Relaxed structures from a DFT study of Ag on In's site in In2O3 (Ia-3); on the In site with 6 O at 2.13 to 2.23 Å

They can include metastable forms, forms that only their symmetry keeps from distorting, and reference structures, such as a clean host or a free molecule. Many lattices were held, and may come from another functional. Learned potentials proposed many of the starting structures, and made any amorphous part.

A supercell with the defect (1 Ag, 63 In and 96 O atoms), relaxed in r2SCAN:
160
Lattice="0 -10.157 -10.157 0 -10.157 10.157 -10.157 0 10.157" pbc="T T T"
In -2.212 -10.149 -7.604
In -0.021 -7.612 -7.257
O -0.974 -11.573 -6.41
O -1.482 -8.81 -5.996
In -2.543 -12.347 -5.072
In -0.012 -10.149 -5.067
O -1.415 -13.884 -4.11
O -3.789 -8.714 -4.014
O -4.102 -11.557 -3.735
O -0.917 -6.504 -3.732
O -1.352 -11.107 -3.644
In 0 -12.696 -2.884
In -2.198 -15.227 -2.54
In -2.897 -10.134 -2.544
In -2.159 -5.051 -2.546
In -0.012 -17.781 -2.192
In -5.089 -12.676 -2.203
O -3.737 -14.238 -1.44
O -6.429 -11.122 -1.407
O -1.361 -9.172 -1.419
O -0.966 -13.81 -1.343
O -4.125 -8.691 -1.33
O -0.957 -3.643 -1.334
O -1.42 -16.576 -0.969
O -3.658 -11.46 -0.971
O -1.408 -6.403 -0.962
In -2.542 -13.026 -0.008
In -7.623 -12.358 0.006
In -5.102 -10.163 0.012
In -0.001 -10.156 -0.002
In -2.513 -7.931 0.015
In -5.054 -5.072 0.012
In -2.534 -2.877 0.005
In -0.012 -0.006 0.012
O -3.651 -16.571 0.946
O -1.429 -11.491 0.96
O -6.512 -8.823 0.983
O -3.646 -6.413 0.982
O -1.434 -1.34 0.986
O -4.113 -13.801 1.32
O -0.96 -8.726 1.345
O -0.978 -18.891 1.366
O -1.341 -14.261 1.414
O -6.059 -11.584 1.355
O -8.824 -11.129 1.433
O -3.736 -9.181 1.395
O -6.42 -6.055 1.394
O -1.333 -4.107 1.433
O -4.098 -3.651 1.354
In 0 -12.696 2.193
In -5.078 -7.618 2.199
In 0 -2.539 2.212
In -2.88 -15.234 2.526
In -2.198 -10.15 2.532
In -7.29 -10.162 2.555
In -2.867 -5.074 2.554
In -5.073 -12.695 2.881
In -5.083 -2.54 2.88
O -3.744 -11.101 3.645
O -6.412 -4.133 3.644
O -4.114 -16.653 3.701
O -1.337 -16.197 3.65
O -6.407 -14.278 3.673
O -9.183 -13.819 3.746
O -0.974 -11.575 3.723
O -8.839 -9.187 3.659
O -6.056 -8.729 3.738
O -4.1 -6.505 3.737
O -1.317 -6.048 3.659
O -3.75 -0.958 3.672
O -3.639 -13.866 4.068
O -6.507 -11.501 4.116
O -1.432 -8.811 4.102
O -8.724 -6.424 4.102
O -3.649 -3.734 4.115
In -2.565 -17.384 5.106
In -10.145 -15.244 5.09
In -5.04 -15.234 5.081
In -7.614 -13.046 5.085
In -2.535 -12.35 5.069
In -5.08 -10.157 5.079
In -0.01 -10.157 5.075
In -7.622 -7.96 5.084
In -2.535 -7.276 5.084
In -10.147 -5.079 5.075
In -5.077 -5.078 5.079
In -7.622 -2.886 5.068
O -1.382 -13.865 6.029
O -8.742 -11.51 6.046
O -3.657 -8.815 6.047
O -6.501 -6.42 6.047
O -6.37 -16.677 6.143
O -6.558 -19.531 6.376
O -3.599 -16.018 6.375
O -6.056 -13.836 6.423
O -4.118 -11.595 6.41
O -9.181 -8.743 6.426
O -0.976 -6.493 6.427
O -6.039 -3.641 6.41
O -8.806 -14.287 6.513
O -1.357 -11.114 6.5
O -6.42 -9.192 6.504
O -3.737 -6.044 6.504
O -8.8 -4.122 6.5
In 0 -12.696 7.264
In -5.079 -7.618 7.273
Ag -5.077 -17.774 7.43
In -7.26 -15.258 7.613
In -7.959 -10.165 7.616
In -2.888 -10.16 7.616
In -7.269 -5.075 7.616
In -5.068 -12.717 7.954
In -10.145 -7.611 7.965
O -8.795 -16.219 8.738
O -6.42 -11.154 8.717
O -1.353 -9.193 8.75
O -8.804 -6.042 8.75
O -6.029 -16.702 8.826
O -3.728 -14.27 8.751
O -9.19 -11.582 8.814
O -4.116 -8.737 8.81
O -6.041 -6.498 8.811
O -9.198 -1.434 8.823
O -8.748 -18.988 9.195
O -6.498 -13.932 9.187
O -3.653 -11.503 9.181
O -8.736 -8.817 9.187
O -6.504 -3.731 9.181
In -7.615 -12.366 10.149
In -5.082 -10.165 10.146
In -5.075 -5.071 10.146
In -7.644 -17.461 10.172
In -10.156 -15.236 10.155
In -2.543 -7.964 10.157
In -7.614 -7.272 10.157
In -10.145 -5.073 10.169
O -8.729 -13.901 11.116
O -6.507 -8.822 11.104
O -8.724 -3.739 11.142
O -9.198 -16.667 11.501
O -6.044 -11.592 11.477
O -9.18 -6.502 11.522
O -8.817 -11.132 11.571
O -3.741 -9.194 11.57
O -6.416 -6.042 11.571
In -5.078 -7.618 12.337
In -7.959 -15.242 12.688
In -7.277 -10.159 12.683
In -7.945 -5.086 12.71
In -10.136 -7.623 13.058
O -8.82 -9.195 13.808
O -9.183 -13.817 13.879
O -6.042 -8.739 13.858
O -6.516 -11.527 14.225
O -8.675 -6.425 14.317
In -5.117 -10.158 15.238
In -7.591 -8.008 15.263
O -8.775 -11.529 16.186
O -9.24 -8.731 16.582
In -7.998 -10.184 17.768
